Relaxed structures from a DFT study of the reaction C (adatom) + Si (top layer) → C (top layer) + Si (adatom) (incorporation of an adatom) on clean Si(001)-2×1, strained by −1.5% in its plane

They can include metastable forms and reference structures, such as a clean host or a free molecule. Learned potentials proposed many of the starting structures, and made any amorphous part.

A slab (CH32Si112), relaxed in r2SCAN+rVV10 with the first 64 atoms held:
145
Lattice="15.1441 0 0 0 15.1441 0 0 0 22.5" pbc="T T F"
H 1.893 0.771 6
H 5.679 0.771 6
H 9.465 0.771 6
H 13.251 0.771 6
H 1.893 3.015 6
H 5.679 3.015 6
H 9.465 3.015 6
H 13.251 3.015 6
H 1.893 4.557 6
H 5.679 4.557 6
H 9.465 4.557 6
H 13.251 4.557 6
H 1.893 6.801 6
H 5.679 6.801 6
H 9.465 6.801 6
H 13.251 6.801 6
H 1.893 8.343 6
H 5.679 8.343 6
H 9.465 8.343 6
H 13.251 8.343 6
H 1.893 10.587 6
H 5.679 10.587 6
H 9.465 10.587 6
H 13.251 10.587 6
H 1.893 12.129 6
H 5.679 12.129 6
H 9.465 12.129 6
H 13.251 12.129 6
H 1.893 14.373 6
H 5.679 14.373 6
H 9.465 14.373 6
H 13.251 14.373 6
Si 1.893 1.893 6.98
Si 5.679 1.893 6.98
Si 9.465 1.893 6.98
Si 13.251 1.893 6.98
Si 1.893 5.679 6.98
Si 5.679 5.679 6.98
Si 9.465 5.679 6.98
Si 13.251 5.679 6.98
Si 1.893 9.465 6.98
Si 5.679 9.465 6.98
Si 9.465 9.465 6.98
Si 13.251 9.465 6.98
Si 1.893 13.251 6.98
Si 5.679 13.251 6.98
Si 9.465 13.251 6.98
Si 13.251 13.251 6.98
Si 0 1.893 8.354
Si 3.786 1.893 8.354
Si 7.572 1.893 8.354
Si 11.358 1.893 8.354
Si 0 5.679 8.354
Si 3.786 5.679 8.354
Si 7.572 5.679 8.354
Si 11.358 5.679 8.354
Si 0 9.465 8.354
Si 3.786 9.465 8.354
Si 7.572 9.465 8.354
Si 11.358 9.465 8.354
Si 0 13.251 8.354
Si 3.786 13.251 8.354
Si 7.572 13.251 8.354
Si 11.358 13.251 8.354
Si 3.809 0.007 9.734
Si 7.505 0.003 9.733
Si 15.11 0.009 9.744
Si 3.836 3.789 9.725
Si 7.573 3.777 9.705
Si 11.419 3.786 9.72
Si 15.113 3.775 9.711
Si 3.787 7.567 9.73
Si 7.523 7.582 9.705
Si 11.364 7.576 9.718
Si 15.067 7.577 9.712
Si 0.004 11.353 9.743
Si 3.841 11.354 9.74
Si 7.54 11.352 9.74
Si 11.424 11.359 9.727
Si 11.38 15.142 9.72
Si 1.891 3.775 10.992
Si 9.496 3.784 11.001
Si 1.832 7.569 11.001
Si 9.434 7.574 11.003
Si 9.492 11.354 11.001
Si 9.443 15.137 10.997
Si 1.897 0.02 11.052
Si 5.73 3.766 11.146
Si 5.673 7.602 11.146
Si 1.934 11.319 11.06
Si 5.645 0.005 11.216
Si 13.276 3.791 11.182
Si 13.207 7.598 11.173
Si 5.689 11.333 11.226
Si 13.287 11.364 11.194
Si 13.227 15.136 11.182
Si 9.476 1.887 12.338
Si 1.821 5.656 12.319
Si 9.468 5.678 12.345
Si 9.471 13.248 12.346
Si 1.944 1.94 12.417
Si 1.919 9.41 12.416
Si 9.462 9.465 12.353
Si 1.916 13.248 12.366
Si 5.799 5.684 12.484
Si 5.697 1.925 12.63
Si 13.237 1.887 12.584
Si 13.229 5.704 12.57
Si 13.256 9.476 12.613
Si 5.679 13.245 12.626
Si 13.266 13.256 12.621
Si 5.642 9.423 12.66
Si 3.761 5.661 13.565
Si 0.07 1.797 13.87
Si 7.693 1.781 13.888
Si 11.267 2.01 13.886
Si 11.265 5.584 13.875
Si 7.683 5.798 13.9
Si 0.012 5.9 13.904
Si 7.662 9.342 13.893
Si 0.085 9.352 13.91
Si 11.266 9.588 13.889
Si 3.7 13.132 13.918
Si 11.269 13.143 13.888
Si 0.121 13.369 13.895
Si 7.676 13.362 13.889
Si 3.755 2.127 13.996
Si 3.661 9.314 13.995
Si 10.375 0.003 14.628
Si 8.58 3.791 14.623
Si 10.372 7.587 14.627
Si 0.996 11.347 14.636
Si 8.554 11.35 14.629
Si 2.85 0.051 14.681
Si 0.694 3.859 14.663
Si 2.764 7.331 15.134
Si 2.942 4.041 15.253
Si 3.197 11.273 15.344
Si 0.62 0.031 15.356
Si 8.161 -0.001 15.39
Si 10.797 3.801 15.378
C 3.553 5.741 15.393
Si 8.159 7.575 15.401
Si 10.771 11.364 15.385
Si 0.403 7.609 15.484

A slab (CH32Si112), relaxed in r2SCAN+rVV10 with the first 64 atoms held:
145
Lattice="15.1441 0 0 0 15.1441 0 0 0 22.5" pbc="T T F"
H 1.893 0.771 6
H 5.679 0.771 6
H 9.465 0.771 6
H 13.251 0.771 6
H 1.893 3.015 6
H 5.679 3.015 6
H 9.465 3.015 6
H 13.251 3.015 6
H 1.893 4.557 6
H 5.679 4.557 6
H 9.465 4.557 6
H 13.251 4.557 6
H 1.893 6.801 6
H 5.679 6.801 6
H 9.465 6.801 6
H 13.251 6.801 6
H 1.893 8.343 6
H 5.679 8.343 6
H 9.465 8.343 6
H 13.251 8.343 6
H 1.893 10.587 6
H 5.679 10.587 6
H 9.465 10.587 6
H 13.251 10.587 6
H 1.893 12.129 6
H 5.679 12.129 6
H 9.465 12.129 6
H 13.251 12.129 6
H 1.893 14.373 6
H 5.679 14.373 6
H 9.465 14.373 6
H 13.251 14.373 6
Si 1.893 1.893 6.98
Si 5.679 1.893 6.98
Si 9.465 1.893 6.98
Si 13.251 1.893 6.98
Si 1.893 5.679 6.98
Si 5.679 5.679 6.98
Si 9.465 5.679 6.98
Si 13.251 5.679 6.98
Si 1.893 9.465 6.98
Si 5.679 9.465 6.98
Si 9.465 9.465 6.98
Si 13.251 9.465 6.98
Si 1.893 13.251 6.98
Si 5.679 13.251 6.98
Si 9.465 13.251 6.98
Si 13.251 13.251 6.98
Si 0 1.893 8.354
Si 3.786 1.893 8.354
Si 7.572 1.893 8.354
Si 11.358 1.893 8.354
Si 0 5.679 8.354
Si 3.786 5.679 8.354
Si 7.572 5.679 8.354
Si 11.358 5.679 8.354
Si 0 9.465 8.354
Si 3.786 9.465 8.354
Si 7.572 9.465 8.354
Si 11.358 9.465 8.354
Si 0 13.251 8.354
Si 3.786 13.251 8.354
Si 7.572 13.251 8.354
Si 11.358 13.251 8.354
Si 15.123 0.002 9.72
Si 3.818 3.792 9.74
Si 7.517 3.791 9.74
Si 11.354 3.791 9.744
Si 15.078 3.785 9.727
Si 3.834 7.562 9.704
Si 7.571 7.577 9.729
Si 11.435 7.567 9.713
Si 15.138 7.568 9.718
Si 3.785 11.367 9.705
Si 7.522 11.355 9.726
Si 11.389 11.369 9.711
Si 15.083 11.358 9.72
Si 3.853 15.141 9.733
Si 7.549 15.137 9.734
Si 11.393 15.135 9.744
Si 1.915 0.006 10.997
Si 1.867 3.79 11.001
Si 1.924 7.57 11.003
Si 9.525 7.574 11
Si 1.863 11.36 11.001
Si 9.468 11.368 10.993
Si 9.424 3.825 11.06
Si 5.685 7.543 11.146
Si 5.628 11.379 11.145
Si 9.462 15.123 11.052
Si 13.275 0.009 11.183
Si 5.669 3.811 11.226
Si 13.216 3.78 11.194
Si 13.295 7.546 11.173
Si 13.227 11.354 11.182
Si 5.714 15.139 11.216
Si 1.888 1.896 12.346
Si 1.89 9.466 12.345
Si 9.537 9.486 12.319
Si 1.882 13.257 12.338
Si 9.443 1.895 12.366
Si 1.897 5.679 12.353
Si 9.439 5.733 12.417
Si 9.415 13.203 12.417
Si 5.558 9.46 12.483
Si 5.679 1.899 12.625
Si 13.237 1.889 12.621
Si 13.247 5.668 12.614
Si 13.274 9.44 12.57
Si 5.661 13.22 12.63
Si 13.266 13.258 12.584
Si 5.716 5.722 12.659
Si 7.595 9.483 13.562
Si 3.683 1.782 13.888
Si 11.238 1.777 13.894
Si 0.09 2.002 13.889
Si 7.659 2.013 13.917
Si 0.093 5.556 13.889
Si 3.697 5.804 13.893
Si 11.273 5.794 13.911
Si 11.346 9.245 13.903
Si 3.675 9.347 13.9
Si 0.093 9.561 13.875
Si 0.092 13.135 13.886
Si 11.29 13.348 13.871
Si 3.666 13.363 13.888
Si 7.697 5.834 13.995
Si 7.603 13.018 13.996
Si 2.807 3.795 14.63
Si 10.36 3.798 14.635
Si 0.986 7.558 14.627
Si 2.779 11.354 14.623
Si 0.984 15.141 14.629
Si 10.667 11.287 14.664
Si 8.509 15.094 14.682
Si 8.598 7.815 15.134
Si 8.418 11.104 15.249
Si 8.157 3.873 15.344
Si 3.198 0.002 15.39
Si 0.591 3.781 15.385
Si 3.198 7.57 15.401
C 7.805 9.405 15.389
Si 0.562 11.344 15.378
Si 10.739 15.116 15.356
Si 10.958 7.537 15.486

A slab (CH32Si112), relaxed in r2SCAN+rVV10 with the first 64 atoms held:
145
Lattice="15.1441 0 0 0 15.1441 0 0 0 22.5" pbc="T T F"
H 1.893 0.771 6
H 5.679 0.771 6
H 9.465 0.771 6
H 13.251 0.771 6
H 1.893 3.015 6
H 5.679 3.015 6
H 9.465 3.015 6
H 13.251 3.015 6
H 1.893 4.557 6
H 5.679 4.557 6
H 9.465 4.557 6
H 13.251 4.557 6
H 1.893 6.801 6
H 5.679 6.801 6
H 9.465 6.801 6
H 13.251 6.801 6
H 1.893 8.343 6
H 5.679 8.343 6
H 9.465 8.343 6
H 13.251 8.343 6
H 1.893 10.587 6
H 5.679 10.587 6
H 9.465 10.587 6
H 13.251 10.587 6
H 1.893 12.129 6
H 5.679 12.129 6
H 9.465 12.129 6
H 13.251 12.129 6
H 1.893 14.373 6
H 5.679 14.373 6
H 9.465 14.373 6
H 13.251 14.373 6
Si 1.893 1.893 6.98
Si 5.679 1.893 6.98
Si 9.465 1.893 6.98
Si 13.251 1.893 6.98
Si 1.893 5.679 6.98
Si 5.679 5.679 6.98
Si 9.465 5.679 6.98
Si 13.251 5.679 6.98
Si 1.893 9.465 6.98
Si 5.679 9.465 6.98
Si 9.465 9.465 6.98
Si 13.251 9.465 6.98
Si 1.893 13.251 6.98
Si 5.679 13.251 6.98
Si 9.465 13.251 6.98
Si 13.251 13.251 6.98
Si 0 1.893 8.354
Si 3.786 1.893 8.354
Si 7.572 1.893 8.354
Si 11.358 1.893 8.354
Si 0 5.679 8.354
Si 3.786 5.679 8.354
Si 7.572 5.679 8.354
Si 11.358 5.679 8.354
Si 0 9.465 8.354
Si 3.786 9.465 8.354
Si 7.572 9.465 8.354
Si 11.358 9.465 8.354
Si 0 13.251 8.354
Si 3.786 13.251 8.354
Si 7.572 13.251 8.354
Si 11.358 13.251 8.354
Si 3.801 0.005 9.716
Si 15.089 0.006 9.714
Si 3.853 3.786 9.727
Si 7.557 3.786 9.727
Si 11.422 3.786 9.727
Si 15.128 3.786 9.727
Si 3.801 7.567 9.717
Si 7.524 7.576 9.736
Si 11.365 7.575 9.734
Si 15.088 7.566 9.714
Si 3.845 11.358 9.721
Si 7.553 11.358 9.727
Si 11.404 11.358 9.73
Si 15.125 11.358 9.721
Si 7.524 15.14 9.736
Si 11.365 15.141 9.734
Si 1.867 0.004 10.996
Si 1.924 3.786 11.002
Si 9.495 3.785 11.005
Si 1.866 7.567 10.996
Si 1.917 11.358 10.997
Si 9.48 11.357 11.025
Si 9.442 7.597 11.05
Si 9.443 15.116 11.052
Si 5.644 0.016 11.173
Si 13.234 0.021 11.168
Si 5.712 3.788 11.198
Si 13.281 3.786 11.196
Si 5.644 7.559 11.174
Si 13.233 7.552 11.169
Si 5.7 11.359 11.183
Si 13.273 11.358 11.179
Si 1.894 1.893 12.346
Si 1.894 5.679 12.347
Si 1.891 9.462 12.335
Si 1.891 13.253 12.336
Si 9.464 1.894 12.362
Si 9.464 5.676 12.362
Si 9.429 9.502 12.418
Si 9.43 13.211 12.42
Si 5.683 1.894 12.616
Si 13.249 1.894 12.617
Si 5.683 5.68 12.616
Si 13.25 5.679 12.616
Si 5.658 9.446 12.574
Si 13.29 9.445 12.565
Si 5.657 13.273 12.571
Si 13.291 13.274 12.563
Si 0.098 1.78 13.889
Si 7.668 1.788 13.907
Si 3.691 2.007 13.89
Si 11.263 2.025 13.904
Si 11.264 5.55 13.902
Si 3.691 5.569 13.89
Si 0.097 5.792 13.89
Si 7.668 5.784 13.909
Si 0.104 9.344 13.881
Si 7.597 9.357 13.904
Si 11.335 9.445 13.869
Si 3.686 9.572 13.868
Si 3.687 13.146 13.867
Si 11.338 13.275 13.869
Si 0.104 13.372 13.881
Si 7.594 13.358 13.901
Si 2.795 0.003 14.623
Si 0.991 3.786 14.628
Si 8.566 3.786 14.645
Si 10.329 7.519 14.649
Si 2.793 7.573 14.624
Si 0.989 11.358 14.61
Si 10.327 0.056 14.651
Si 8.072 11.359 15.011
Si 10.689 11.363 15.06
Si 0.581 0.001 15.39
Si 3.205 3.788 15.386
Si 10.783 3.788 15.413
Si 0.579 7.571 15.391
Si 8.128 7.582 15.39
Si 3.206 11.359 15.361
Si 8.125 15.133 15.386
C 9.371 11.392 16.14

A slab (CH32Si112), relaxed in r2SCAN+rVV10 with the first 64 atoms held:
145
Lattice="15.1441 0 0 0 15.1441 0 0 0 22.5" pbc="T T F"
H 1.893 0.771 6
H 5.679 0.771 6
H 9.465 0.771 6
H 13.251 0.771 6
H 1.893 3.015 6
H 5.679 3.015 6
H 9.465 3.015 6
H 13.251 3.015 6
H 1.893 4.557 6
H 5.679 4.557 6
H 9.465 4.557 6
H 13.251 4.557 6
H 1.893 6.801 6
H 5.679 6.801 6
H 9.465 6.801 6
H 13.251 6.801 6
H 1.893 8.343 6
H 5.679 8.343 6
H 9.465 8.343 6
H 13.251 8.343 6
H 1.893 10.587 6
H 5.679 10.587 6
H 9.465 10.587 6
H 13.251 10.587 6
H 1.893 12.129 6
H 5.679 12.129 6
H 9.465 12.129 6
H 13.251 12.129 6
H 1.893 14.373 6
H 5.679 14.373 6
H 9.465 14.373 6
H 13.251 14.373 6
Si 1.893 1.893 6.98
Si 5.679 1.893 6.98
Si 9.465 1.893 6.98
Si 13.251 1.893 6.98
Si 1.893 5.679 6.98
Si 5.679 5.679 6.98
Si 9.465 5.679 6.98
Si 13.251 5.679 6.98
Si 1.893 9.465 6.98
Si 5.679 9.465 6.98
Si 9.465 9.465 6.98
Si 13.251 9.465 6.98
Si 1.893 13.251 6.98
Si 5.679 13.251 6.98
Si 9.465 13.251 6.98
Si 13.251 13.251 6.98
Si 0 1.893 8.354
Si 3.786 1.893 8.354
Si 7.572 1.893 8.354
Si 11.358 1.893 8.354
Si 0 5.679 8.354
Si 3.786 5.679 8.354
Si 7.572 5.679 8.354
Si 11.358 5.679 8.354
Si 0 9.465 8.354
Si 3.786 9.465 8.354
Si 7.572 9.465 8.354
Si 11.358 9.465 8.354
Si 0 13.251 8.354
Si 3.786 13.251 8.354
Si 7.572 13.251 8.354
Si 11.358 13.251 8.354
Si 3.813 0.002 9.724
Si 15.082 -0.001 9.729
Si 3.852 3.791 9.734
Si 7.552 3.786 9.727
Si 11.428 3.787 9.726
Si 15.108 3.794 9.743
Si 3.772 7.568 9.714
Si 7.497 7.571 9.719
Si 11.347 7.576 9.735
Si 15.077 7.563 9.711
Si 0.008 11.367 9.707
Si 3.861 11.353 9.729
Si 7.559 11.36 9.724
Si 11.432 11.359 9.713
Si 7.535 15.137 9.742
Si 11.381 15.14 9.732
Si 1.874 0.005 10.998
Si 1.915 3.793 11.003
Si 9.497 3.756 10.986
Si 1.845 7.569 11.006
Si 9.4 7.556 11.026
Si 1.93 11.36 11.003
Si 9.505 11.37 10.983
Si 9.465 15.122 11.045
Si 13.307 11.39 11.148
Si 5.662 0.005 11.192
Si 13.223 0.011 11.205
Si 5.716 3.798 11.211
Si 13.257 3.824 11.236
Si 5.617 7.551 11.157
Si 13.224 7.551 11.164
Si 5.721 11.336 11.205
Si 1.896 1.897 12.343
Si 9.475 5.627 12.336
Si 1.873 9.467 12.347
Si 9.411 9.501 12.328
Si 1.905 13.257 12.342
Si 9.484 1.886 12.356
Si 1.87 5.681 12.361
Si 9.51 13.209 12.389
Si 13.315 9.48 12.494
Si 5.691 1.899 12.62
Si 13.245 1.907 12.627
Si 5.679 5.707 12.629
Si 5.64 9.407 12.597
Si 5.669 13.246 12.596
Si 13.274 13.246 12.615
Si 13.177 5.73 12.685
Si 11.325 9.438 13.682
Si 0.102 1.791 13.884
Si 7.697 1.863 13.875
Si 3.693 2.007 13.885
Si 11.261 2.034 13.911
Si 3.679 5.571 13.895
Si 0.064 5.808 13.908
Si 7.689 5.941 13.885
Si 7.607 9.116 13.876
Si 0.072 9.357 13.893
Si 3.664 9.558 13.883
Si 3.693 13.133 13.892
Si 7.661 13.279 13.856
Si 0.116 13.374 13.885
Si 11.146 5.704 13.976
Si 11.317 13.112 13.95
C 8.273 7.556 14.535
Si 2.807 0 14.629
Si 10.402 0 14.649
Si 0.976 3.804 14.633
Si 2.763 7.563 14.635
Si 8.344 11.176 14.644
Si 0.983 11.357 14.621
Si 8.544 3.919 14.72
Si 10.074 7.652 14.928
Si 10.616 11.181 15.157
Si 8.179 15.131 15.302
Si 0.591 0.011 15.387
Si 3.195 3.786 15.384
Si 10.773 3.833 15.404
Si 0.551 7.585 15.402
Si 3.2 11.345 15.382
Si 11.521 9.14 16.038

A slab (CH32Si112), relaxed in r2SCAN+rVV10 with the first 64 atoms held:
145
Lattice="15.1441 0 0 0 15.1441 0 0 0 22.5" pbc="T T F"
H 1.893 0.771 6
H 5.679 0.771 6
H 9.465 0.771 6
H 13.251 0.771 6
H 1.893 3.015 6
H 5.679 3.015 6
H 9.465 3.015 6
H 13.251 3.015 6
H 1.893 4.557 6
H 5.679 4.557 6
H 9.465 4.557 6
H 13.251 4.557 6
H 1.893 6.801 6
H 5.679 6.801 6
H 9.465 6.801 6
H 13.251 6.801 6
H 1.893 8.343 6
H 5.679 8.343 6
H 9.465 8.343 6
H 13.251 8.343 6
H 1.893 10.587 6
H 5.679 10.587 6
H 9.465 10.587 6
H 13.251 10.587 6
H 1.893 12.129 6
H 5.679 12.129 6
H 9.465 12.129 6
H 13.251 12.129 6
H 1.893 14.373 6
H 5.679 14.373 6
H 9.465 14.373 6
H 13.251 14.373 6
Si 1.893 1.893 6.98
Si 5.679 1.893 6.98
Si 9.465 1.893 6.98
Si 13.251 1.893 6.98
Si 1.893 5.679 6.98
Si 5.679 5.679 6.98
Si 9.465 5.679 6.98
Si 13.251 5.679 6.98
Si 1.893 9.465 6.98
Si 5.679 9.465 6.98
Si 9.465 9.465 6.98
Si 13.251 9.465 6.98
Si 1.893 13.251 6.98
Si 5.679 13.251 6.98
Si 9.465 13.251 6.98
Si 13.251 13.251 6.98
Si 0 1.893 8.354
Si 3.786 1.893 8.354
Si 7.572 1.893 8.354
Si 11.358 1.893 8.354
Si 0 5.679 8.354
Si 3.786 5.679 8.354
Si 7.572 5.679 8.354
Si 11.358 5.679 8.354
Si 0 9.465 8.354
Si 3.786 9.465 8.354
Si 7.572 9.465 8.354
Si 11.358 9.465 8.354
Si 0 13.251 8.354
Si 3.786 13.251 8.354
Si 7.572 13.251 8.354
Si 11.358 13.251 8.354
Si 7.522 0.001 9.73
Si 3.842 3.8 9.749
Si 7.54 3.782 9.711
Si 11.437 3.784 9.718
Si 15.125 3.796 9.739
Si 3.79 7.569 9.719
Si 7.51 7.57 9.714
Si 11.348 7.562 9.704
Si 15.08 7.572 9.725
Si 3.86 11.353 9.736
Si 7.55 11.365 9.708
Si 11.424 11.37 9.7
Si 15.135 11.354 9.734
Si 3.799 15.142 9.743
Si 11.391 15.139 9.743
Si 15.09 15.141 9.739
Si 9.489 3.732 10.947
Si 1.908 3.814 11.044
Si 1.863 7.592 11.015
Si 9.428 7.572 11.001
Si 1.933 11.381 11.019
Si 9.494 11.412 10.951
Si 1.862 15.128 11.042
Si 9.448 15.141 11.02
Si 13.189 7.538 11.148
Si 5.666 0.004 11.198
Si 5.721 3.799 11.212
Si 13.279 3.783 11.216
Si 5.646 7.571 11.163
Si 5.736 11.356 11.201
Si 13.26 11.378 11.17
Si 13.242 15.116 11.227
Si 9.473 1.893 12.348
Si 9.471 5.611 12.267
Si 9.494 9.531 12.269
Si 1.886 1.902 12.363
Si 1.861 5.732 12.405
Si 1.97 9.481 12.357
Si 1.871 13.238 12.414
Si 9.481 13.249 12.357
Si 13.156 9.443 12.499
Si 5.686 1.903 12.622
Si 13.251 1.883 12.63
Si 5.721 5.716 12.621
Si 13.202 5.691 12.636
Si 5.754 9.433 12.595
Si 5.694 13.253 12.614
Si 13.29 13.215 12.672
Si 0.023 9.448 13.654
Si 0.094 1.754 13.915
Si 7.687 1.856 13.888
Si 3.686 1.997 13.888
Si 11.256 2.008 13.896
Si 11.186 5.531 13.884
Si 3.725 5.577 13.894
Si 7.742 5.944 13.871
Si 7.757 9.21 13.856
Si 3.79 9.637 13.875
Si 11.225 9.593 13.877
Si 3.713 13.133 13.894
Si 11.27 13.109 13.902
Si 7.688 13.29 13.888
Si 0.03 5.788 13.953
Si 0.135 13.193 14
C 8.426 7.576 14.44
Si 10.226 7.57 14.494
Si 2.972 7.627 14.597
Si 2.812 15.125 14.64
Si 10.387 15.128 14.619
Si 0.967 3.772 14.667
Si 8.568 3.897 14.694
Si 8.58 11.251 14.688
Si 0.927 11.212 15.099
Si 0.698 7.715 15.177
Si 8.174 -0.001 15.339
Si 3.195 3.791 15.367
Si 10.794 3.778 15.427
Si 10.81 11.338 15.424
Si 3.306 11.359 15.413
Si 0.606 15.094 15.374
Si 14.618 9.594 15.988

A slab (CH32Si112), relaxed in r2SCAN+rVV10 with the first 64 atoms held:
145
Lattice="15.1441 0 0 0 15.1441 0 0 0 22.5" pbc="T T F"
H 1.893 0.771 6
H 5.679 0.771 6
H 9.465 0.771 6
H 13.251 0.771 6
H 1.893 3.015 6
H 5.679 3.015 6
H 9.465 3.015 6
H 13.251 3.015 6
H 1.893 4.557 6
H 5.679 4.557 6
H 9.465 4.557 6
H 13.251 4.557 6
H 1.893 6.801 6
H 5.679 6.801 6
H 9.465 6.801 6
H 13.251 6.801 6
H 1.893 8.343 6
H 5.679 8.343 6
H 9.465 8.343 6
H 13.251 8.343 6
H 1.893 10.587 6
H 5.679 10.587 6
H 9.465 10.587 6
H 13.251 10.587 6
H 1.893 12.129 6
H 5.679 12.129 6
H 9.465 12.129 6
H 13.251 12.129 6
H 1.893 14.373 6
H 5.679 14.373 6
H 9.465 14.373 6
H 13.251 14.373 6
Si 1.893 1.893 6.98
Si 5.679 1.893 6.98
Si 9.465 1.893 6.98
Si 13.251 1.893 6.98
Si 1.893 5.679 6.98
Si 5.679 5.679 6.98
Si 9.465 5.679 6.98
Si 13.251 5.679 6.98
Si 1.893 9.465 6.98
Si 5.679 9.465 6.98
Si 9.465 9.465 6.98
Si 13.251 9.465 6.98
Si 1.893 13.251 6.98
Si 5.679 13.251 6.98
Si 9.465 13.251 6.98
Si 13.251 13.251 6.98
Si 0 1.893 8.354
Si 3.786 1.893 8.354
Si 7.572 1.893 8.354
Si 11.358 1.893 8.354
Si 0 5.679 8.354
Si 3.786 5.679 8.354
Si 7.572 5.679 8.354
Si 11.358 5.679 8.354
Si 0 9.465 8.354
Si 3.786 9.465 8.354
Si 7.572 9.465 8.354
Si 11.358 9.465 8.354
Si 0 13.251 8.354
Si 3.786 13.251 8.354
Si 7.572 13.251 8.354
Si 11.358 13.251 8.354
Si 3.813 0.006 9.737
Si 7.518 0 9.734
Si 15.1 0.007 9.741
Si 3.849 3.793 9.73
Si 7.562 3.773 9.694
Si 11.434 3.782 9.71
Si 15.125 3.786 9.73
Si 3.776 7.57 9.724
Si 7.519 7.582 9.703
Si 11.359 7.575 9.719
Si 15.068 7.573 9.732
Si 3.849 11.35 9.745
Si 7.525 11.357 9.727
Si 11.432 11.362 9.715
Si 15.137 11.352 9.745
Si 11.377 15.143 9.727
Si 9.485 11.404 10.949
Si 1.887 0.023 11.04
Si 9.495 3.736 10.95
Si 1.918 3.808 11.014
Si 1.844 7.592 11.026
Si 9.425 7.572 11.001
Si 1.931 11.339 11.045
Si 9.447 15.138 11.02
Si 5.657 7.605 11.132
Si 5.741 3.773 11.162
Si 13.271 3.793 11.196
Si 13.193 7.588 11.187
Si 5.701 11.315 11.244
Si 13.274 11.352 11.205
Si 5.662 15.134 11.211
Si 13.224 15.137 11.193
Si 9.481 1.892 12.343
Si 9.453 5.614 12.274
Si 9.462 9.528 12.275
Si 1.929 1.944 12.396
Si 1.819 5.689 12.366
Si 1.915 9.45 12.419
Si 9.474 13.244 12.351
Si 1.908 13.259 12.364
Si 5.779 5.711 12.489
Si 5.714 1.906 12.615
Si 13.231 1.89 12.603
Si 13.173 5.698 12.601
Si 13.216 9.462 12.636
Si 5.687 13.231 12.63
Si 13.252 13.248 12.622
Si 5.655 9.393 12.684
Si 3.773 5.688 13.655
Si 0.073 1.784 13.882
Si 7.703 1.852 13.883
Si 3.755 2.003 13.943
Si 11.254 2.018 13.898
Si 11.176 5.543 13.877
Si 7.702 5.939 13.874
Si 15.136 5.863 13.885
Si 7.714 9.194 13.866
Si 0.068 9.353 13.901
Si 11.187 9.596 13.884
Si 3.702 13.11 13.915
Si 11.26 13.12 13.899
Si 7.689 13.282 13.889
Si 0.107 13.355 13.889
Si 3.655 9.4 14.005
C 8.396 7.566 14.443
Si 10.196 7.569 14.506
Si 0.797 3.845 14.596
Si 0.982 11.34 14.644
Si 10.382 15.139 14.62
Si 8.555 3.906 14.685
Si 8.558 11.233 14.693
Si 2.824 15.129 14.661
Si 2.857 7.43 15.114
Si 3.085 3.936 15.156
Si 8.169 15.141 15.343
Si 0.599 0.006 15.367
Si 10.785 3.794 15.424
Si 0.481 7.582 15.418
Si 3.19 11.306 15.375
Si 10.786 11.348 15.424
Si 4.304 5.8 15.99
